Relaxed structures: P63/mmc Re(0001) on P6/mmm SrPd5(0001)

4 cells of Re(0001) on 1 of SrPd5(0001), with [2-1-10] along [11-20]; the film is strained by −2.1% and −2.1% in the plane and +1.2% along its normal. The learned potential PET-MAD placed the film on the substrate, for up to three pairs of terminations. DFT then relaxed up to 6 Å on each side of the interface, with the rest of the substrate held and the rest of the film rigid, and the same atoms of each slab alone.

The interface (Pd15Re24Sr3), relaxed in r2SCAN+rVV10:
42
Lattice="5.3874 0 0 -2.6937 4.6656 0 0 0 38.4" pbc="T T F"
Pd 2.695 1.562 7.039
Pd 0 3.116 7.04
Sr -0.001 0.004 7.342
Pd 2.694 0.002 9.249
Pd -1.346 2.334 9.25
Pd 1.347 2.333 9.25
Pd 2.694 1.556 11.424
Pd 0 3.112 11.425
Sr 5.386 0.001 11.498
Pd 2.692 0.001 13.61
Pd -1.348 2.334 13.61
Pd 1.346 2.334 13.605
Sr 5.385 0.001 15.785
Pd 2.68 1.563 15.808
Pd 0.009 3.105 15.808
Pd -1.346 2.334 18.032
Pd 1.337 2.337 18.035
Pd -0.002 4.662 18.032
Re 0.003 1.526 20.227
Re -1.374 3.901 20.217
Re 1.371 3.898 20.228
Re 2.697 1.552 20.254
Re -1.345 2.333 22.388
Re 1.343 2.333 22.391
Re -0.001 4.661 22.388
Re 2.694 4.664 22.442
Re 0.001 1.555 24.711
Re 2.696 1.552 24.7
Re -1.347 3.886 24.712
Re 1.346 3.885 24.711
Re 2.681 0.005 26.923
Re 5.375 0.005 26.923
Re 1.334 2.338 26.923
Re 4.028 2.338 26.923
Re -0.013 1.561 29.197
Re 2.681 1.561 29.197
Re -1.359 3.894 29.197
Re 1.334 3.894 29.197
Re 2.681 0.005 31.367
Re 5.375 0.005 31.367
Re 1.334 2.338 31.367
Re 4.028 2.338 31.367

The strained slab of P63/mmc Re(0001) alone (Re24), relaxed in r2SCAN+rVV10:
24
Lattice="5.3874 0 0 -2.6937 4.6656 0 0 0 25.6" pbc="T T F"
Re 0.007 1.545 7.268
Re 2.701 1.545 7.268
Re -1.339 3.877 7.268
Re 1.354 3.877 7.268
Re 1.351 2.324 9.394
Re 4.045 2.324 9.394
Re 0.004 4.657 9.394
Re 2.698 4.657 9.394
Re 0.004 1.547 11.727
Re 2.698 1.547 11.727
Re -1.343 3.879 11.727
Re 1.351 3.88 11.727
Re 1.339 2.331 13.924
Re 4.033 2.331 13.924
Re -0.008 4.664 13.924
Re 2.686 4.664 13.924
Re -0.008 1.554 16.198
Re 2.686 1.554 16.198
Re -1.355 3.887 16.198
Re 1.339 3.887 16.198
Re 1.339 2.331 18.368
Re 4.033 2.331 18.368
Re -0.008 4.664 18.368
Re 2.686 4.664 18.368

The interface (Pd15Re24Sr3), relaxed in r2SCAN+rVV10:
42
Lattice="5.3874 0 0 -2.6937 4.6656 0 0 0 38.4" pbc="T T F"
Pd 2.693 0.004 6.961
Pd -1.344 2.333 6.96
Pd 1.345 2.335 6.962
Sr 0.004 0.004 9.062
Pd 2.697 1.56 9.156
Pd 0.006 3.114 9.157
Pd 2.693 0 11.319
Pd -1.343 2.329 11.319
Pd 1.347 2.331 11.321
Sr -2.693 4.663 13.369
Pd 2.683 1.56 13.518
Pd 0.012 3.102 13.519
Pd -1.341 2.329 15.714
Pd 1.349 2.329 15.728
Pd 0.004 4.659 15.714
Sr -2.691 4.661 17.353
Pd 2.701 1.547 17.985
Pd 0.001 3.106 18.019
Re 2.691 0.009 20.238
Re 1.362 2.32 20.21
Re 4.027 2.324 20.236
Re 2.693 4.662 20.487
Re 1.356 0.782 22.496
Re 4.025 0.782 22.499
Re -0.001 3.106 22.498
Re 2.691 3.093 22.495
Re -1.341 2.328 24.802
Re 1.343 2.331 24.808
Re 0.003 4.656 24.802
Re 2.696 4.66 24.77
Re 1.336 0.779 27.011
Re 4.03 0.779 27.011
Re -0.01 3.112 27.011
Re 2.683 3.112 27.011
Re 2.683 0.002 29.285
Re 5.377 0.002 29.285
Re 1.336 2.335 29.285
Re 4.03 2.335 29.285
Re 1.336 0.779 31.455
Re 4.03 0.779 31.455
Re -0.01 3.112 31.455
Re 2.683 3.112 31.455
